Relaxed point defects in In2Cr3O12 (P213)

Each is one defect in a periodic cell, named by the atoms that it adds and removes. Nearby atoms may have rearranged, and its site needn't be the most stable one. Unless it was free, the lattice is the bulk crystal's, which may come from another functional.

One interstitial Ag atom (AgCr12In8O48, net moment 1 μB), relaxed in r2SCAN with the lattice free:
69
Lattice="10.6927 -0.0004 -0.0083 -0.0003 10.6316 0.0005 -0.0083 0.0005 10.6124" pbc="T T T"
O 0.592 3.503 0.089
O 5.967 8.155 0.118
Cr 2.159 3.984 0.18
O 8.471 2.51 0.39
O 7.795 10.568 0.54
O 3.568 0.079 0.684
In 9.529 4.206 1.107
O 8.935 7.922 1.111
Cr 10.514 7.537 1.272
O 10.627 5.953 1.693
In 7.116 8.887 1.692
O 2.553 4.209 1.751
Cr 4.078 0.23 2.233
O 7.846 4.875 2.208
O 0.52 8.455 2.44
O 5.506 10.086 2.434
O 4.268 1.823 2.565
O 10.251 3.163 2.81
O 5.239 4.768 2.8
O 6.516 7.129 2.786
Cr 6.655 5.535 3.114
O 2.967 10.2 3.231
O 0.141 0.646 3.457
In 3.594 3.608 3.511
O 8.144 9.576 3.463
Cr 0.235 2.209 3.95
In 1.181 9.532 4.138
O 1.806 2.598 4.164
O 2.85 5.26 4.61
O 7.015 5.357 4.706
O 2.169 7.827 4.896
Cr 8.491 9.313 5.032
O 4.732 2.944 5.195
O 10.08 8.968 5.188
O 10.106 2.392 5.351
O 4.683 7.052 5.384
Cr 3.101 6.623 5.484
O 7.61 8.07 5.602
O 8.138 0.063 5.933
O 1.732 10.625 5.911
O 7.135 2.728 6.368
In 6.437 6.447 6.469
Cr 5.551 3.1 6.604
In 8.955 1.797 7.014
O 2.729 6.339 7.048
O 5.434 4.642 7.141
Ag 6.357 10.378 7.147
O 8.19 5.716 7.426
Cr 1.274 10.451 7.478
O 10.519 0.556 7.706
O 4.919 2.061 7.705
O 1.132 8.857 7.804
O 9.62 3.537 8.028
O 5.925 7.683 8.024
O 0.052 5.968 8.111
O 2.387 0.513 8.443
Cr 9.371 5.122 8.371
O 7.872 1.131 8.752
In 1.732 7.069 8.808
O 5.105 10.035 8.852
Cr 5.096 8.372 9.336
In 4.133 1.13 9.506
O 3.523 7.912 9.472
O 8.934 5.262 9.947
O 2.33 5.382 9.976
O 3.119 2.851 10.124
Cr 7.527 1.341 10.358
O 5.952 1.774 10.49
O 0.581 7.782 10.47
